Relaxed surfaces of Si3Co2Mn (Cmmm)

Miller indices refer to the conventional cell with roughly a = 3.9 Å, b = 11.7 Å, c = 2.7 Å. A slab's termination, or an adsorbate's site, needn't be the most stable one. Unless it was free, the lattice is the bulk crystal's, which may come from another functional.

A (131) slab (12 Co, 6 Mn and 18 Si atoms, net moment 0.1 μB), relaxed in r2SCAN:
36
Lattice="4.7511 0 0 0.0508 6.7466 0 0 0 24.0585" pbc="T T F"
Si 1.476 0.991 7.043
Mn 2.157 3.308 6.973
Si 3.038 5.615 7.01
Si 4.531 3.373 7.071
Co 3.862 1.048 7.233
Co 0.645 5.619 7.282
Si 4.631 0.014 9.123
Si 3.106 2.206 9.102
Mn 0.743 2.263 9.093
Si 1.478 4.497 9.104
Co 3.841 4.497 9.136
Co 2.308 6.7 9.126
Si 1.474 1.122 11.037
Si 4.654 3.34 11.021
Mn 3.856 1.107 11.068
Co 2.283 3.393 11.065
Co 0.696 5.583 11.056
Si 3.075 5.63 11.074
Si 3.039 2.213 12.985
Co 0.668 2.261 13.002
Si 1.46 4.503 13.037
Co 3.832 4.45 12.994
Mn 2.259 6.737 12.99
Si 4.641 6.722 13.022
Si 1.433 1.083 14.935
Co 3.807 1.143 14.932
Co 2.273 3.346 14.923
Si 4.637 3.346 14.955
Mn 0.62 5.581 14.966
Si 3.009 5.637 14.957
Co 2.201 0.049 16.826
Co 0.718 2.224 16.776
Si 4.587 0.106 17.016
Si 3.077 2.229 17.048
Si 1.584 4.47 16.988
Mn 3.958 4.535 17.085

A (010) slab (4 Co, 2 Mn and 6 Si atoms, net moment 0.5 μB), relaxed in r2SCAN with the first 4 atoms held:
12
Lattice="2.7722 0 0 0 3.8584 0 0 0 24.0434" pbc="T T F"
Co 1.386 1.929 11
Si 0 0 11.063
Mn 1.386 0 12.981
Si 0 1.929 12.981
Si 0 0 6.964
Mn 1.386 1.929 7.121
Co 1.386 0 9.088
Si 0 1.929 9.102
Si 0 0 14.917
Co 1.386 1.929 14.928
Co 1.386 0 16.749
Si 0 1.929 16.954

A (100) slab (12 Co, 6 Mn and 18 Si atoms, net moment 11 μB), relaxed in r2SCAN:
36
Lattice="2.7722 0 0 0 11.6811 0 0 0 23.9261" pbc="T T F"
Si 0 3.751 6.984
Mn 1.386 5.841 6.98
Si 0 7.93 6.984
Si 0 0 7.186
Co 1.386 1.903 7.251
Co 1.386 9.778 7.251
Si 0 5.841 9.03
Si 0 1.908 9.077
Co 1.386 3.874 9.051
Co 1.386 7.807 9.051
Si 0 9.773 9.077
Mn 1.386 0 9.199
Co 1.386 1.996 11.047
Si 0 3.92 10.952
Mn 1.386 5.841 10.966
Si 0 7.761 10.952
Co 1.386 9.685 11.047
Si 0 0 11.055
Co 1.386 3.845 12.879
Si 0 5.841 12.871
Co 1.386 7.836 12.879
Mn 1.386 0 12.96
Si 0 1.921 12.974
Si 0 9.76 12.974
Mn 1.386 5.841 14.727
Si 0 3.932 14.849
Si 0 7.749 14.849
Si 0 0 14.896
Co 1.386 1.966 14.875
Co 1.386 9.715 14.875
Co 1.386 3.938 16.675
Si 0 5.841 16.74
Co 1.386 7.743 16.675
Mn 1.386 0 16.946
Si 0 2.089 16.942
Si 0 9.592 16.942

A (111) slab (20 Co, 10 Mn and 30 Si atoms, net moment 11.6 μB), relaxed in r2SCAN:
60
Lattice="4.7511 0 0 1.6176 11.896 0 0 0 25.3335" pbc="T T F"
Mn 4.008 11.797 7.078
Si 4.753 0.02 7.153
Si 4.741 3.796 7.847
Si 3.175 9.653 7.838
Co 2.366 3.692 8.015
Co 5.556 9.753 8.018
Si 1.472 1.717 8.475
Si 4.718 7.659 8.466
Co 3.881 1.663 8.71
Co 2.324 7.735 8.737
Si 1.521 5.537 9.05
Mn 3.907 5.585 9.258
Si 4.806 11.441 9.42
Mn 2.453 11.492 9.38
Co 0.707 3.394 10.096
Si 3.101 3.41 10.094
Si 1.577 9.385 10.121
Co 3.955 9.336 10.151
Si 4.703 1.246 10.817
Si 3.104 7.208 10.804
Co 5.464 7.247 10.815
Co 2.313 1.306 10.865
Mn 2.307 5.106 11.513
Si 4.687 5.109 11.533
Si 3.153 11.045 11.612
Mn 5.534 11.041 11.612
Co 3.88 2.939 12.275
Si 1.509 3.003 12.286
Co 2.336 8.883 12.311
Si 4.715 8.941 12.337
Si 3.089 0.815 13.048
Si 1.501 6.773 12.997
Co 3.88 6.831 13.022
Co 0.718 0.879 13.059
Mn 0.683 4.673 13.722
Si 3.063 4.668 13.722
Si 1.529 10.605 13.8
Mn 3.909 10.608 13.821
Co 2.286 2.511 14.468
Si 4.647 2.572 14.516
Si 3.112 8.506 14.529
Co 5.503 8.466 14.518
Si 1.498 0.407 15.24
Co 3.892 0.424 15.238
Si 4.639 6.329 15.213
Co 2.261 6.378 15.182
Si 1.41 4.273 15.914
Mn 3.763 4.222 15.954
Mn 2.309 10.129 16.076
Si 4.695 10.176 16.283
Co 0.717 2.154 16.623
Co 3.892 7.979 16.597
Si 3.126 2.1 16.858
Si 1.498 8.055 16.868
Co 2.233 0.125 17.319
Co 5.412 5.961 17.315
Si 4.609 0.021 17.486
Si 3.042 6.061 17.495
Si 4.596 3.798 18.18
Mn 2.208 3.916 18.256
